Relaxed crystal structures

CeZr6O14 (Pmm2), relaxed in r2SCANh:
{"group": "Pmm2", "cell": {"a": 3.63, "b": 25.37, "c": 5.245}, "sites": [["Ce", "2g", 0, 0.1446, -0.0059], ["Zr", "1a", 0, 0, -0.0011], ["Zr", "1d", 0.5, 0.5, 0.506], ["Zr", "2g", 0, 0.2894, 0.001], ["Zr", "2g", 0, 0.4298, 0.0029], ["Zr", "2h", 0.5, 0.071, 0.4956], ["Zr", "2h", 0.5, 0.2179, 0.4962], ["Zr", "2h", 0.5, 0.3592, 0.5051], ["O", "1b", 0, 0.5, 0.2008], ["O", "1b", 0, 0.5, 0.6996], ["O", "1c", 0.5, 0, 0.3031], ["O", "1c", 0.5, 0, 0.8047], ["O", "2g", 0, 0.069, 0.6979], ["O", "2g", 0, 0.0693, 0.2102], ["O", "2g", 0, 0.22, 0.2106], ["O", "2g", 0, 0.2199, 0.698], ["O", "2g", 0, 0.3593, 0.6989], ["O", "2g", 0, 0.3595, 0.1997], ["O", "2h", 0.5, 0.1445, 0.7598], ["O", "2h", 0.5, 0.1446, 0.289], ["O", "2h", 0.5, 0.2888, 0.8074], ["O", "2h", 0.5, 0.2892, 0.3059], ["O", "2h", 0.5, 0.4297, 0.3089], ["O", "2h", 0.5, 0.4297, 0.8098]]}

ZrSiO4 (I41/amd), relaxed in r2SCANh:
{"group": "I4_1/amd", "origin": 2, "cell": {"a": 6.608, "c": 5.974}, "sites": [["Zr", "4a", 0, 0.75, 0.125], ["Si", "4b", 0, 0.25, 0.375], ["O", "16h", 0, 0.066, 0.1959]]}

ZrSiO4 (I41/amd), relaxed in HSE06:
{"group": "I4_1/amd", "origin": 2, "cell": {"a": 6.619, "c": 5.966}, "sites": [["Zr", "4a", 0, 0.75, 0.125], ["Si", "4b", 0, 0.25, 0.375], ["O", "16h", 0, 0.0664, 0.1949]]}

Zr3TiO8 (I-42m), relaxed in r2SCANh:
{"group": "I-42m", "cell": {"a": 5.03, "c": 10.429}, "sites": [["Zr", "2a", 0, 0, 0], ["Zr", "4d", 0, 0.5, 0.25], ["Ti", "2b", 0, 0, 0.5], ["O", "8i", 0.2072, 0.2072, 0.157], ["O", "8i", 0.2219, 0.2219, 0.4084]]}

Zr3GeO8 (I-42m), relaxed in r2SCANh:
{"group": "I-42m", "cell": {"a": 5.003, "c": 10.462}, "sites": [["Zr", "2a", 0, 0, 0], ["Zr", "4d", 0, 0.5, 0.25], ["Ge", "2b", 0, 0, 0.5], ["O", "8i", 0.196, 0.196, 0.1597], ["O", "8i", 0.2129, 0.2129, 0.4113]]}

Mg2ZrO4 (C2/m), relaxed in r2SCANh:
{"group": "C2/m", "cell": {"a": 10.921, "b": 3.327, "c": 5.139, "beta": 106.15}, "sites": [["Mg", "4i", 0.3546, 0, 0.481], ["Zr", "2a", 0, 0, 0], ["O", "4i", 0.1633, 0, 0.3232], ["O", "4i", 0.4485, 0, 0.208]]}

Mg2ZrO4 (P4122), relaxed in r2SCANh:
{"group": "P4_122", "cell": {"a": 6.157, "c": 8.656}, "sites": [["Mg", "4a", 0, 0.229, 0], ["Zr", "4b", 0.5, 0.2258, 0], ["Mg", "4c", 0.253, 0.253, 0.375], ["O", "8d", -0.0097, 0.2509, 0.2409], ["O", "8d", 0.5232, 0.2525, 0.2414]]}

Ba2ZrO4 (I4/mmm), relaxed in r2SCANh:
{"group": "I4/mmm", "cell": {"a": 4.187, "c": 13.45}, "sites": [["Ba", "4e", 0, 0, 0.3526], ["Zr", "2a", 0, 0, 0], ["O", "4c", 0, 0.5, 0], ["O", "4e", 0, 0, 0.1571]]}

ZrMoO5 (C2/c), relaxed in r2SCANh:
{"group": "C2/c", "cell": {"a": 8.232, "b": 8.198, "c": 7.794, "beta": 118.92}, "sites": [["Zr", "4a", 0, 0, 0], ["Mo", "4e", 0, 0.3831, 0.25], ["O", "4e", 0, 0.9519, 0.25], ["O", "8f", -0.0115, 0.2558, 0.0629], ["O", "8f", 0.2012, 0.5033, 0.3441]]}

ZrMoO5 (Pnma), relaxed in r2SCANh:
{"group": "Pnma", "cell": {"a": 7.767, "b": 7.228, "c": 7.78}, "sites": [["Zr", "4c", 0.103, 0.25, 0.2774], ["Mo", "4c", 0.8806, 0.25, 0.8457], ["O", "4c", 0.6855, 0.25, 0.9621], ["O", "4c", 0.0474, 0.25, 0.9965], ["O", "8d", 0.1094, 0.5472, 0.278], ["O", "4c", 0.3514, 0.25, 0.2014]]}
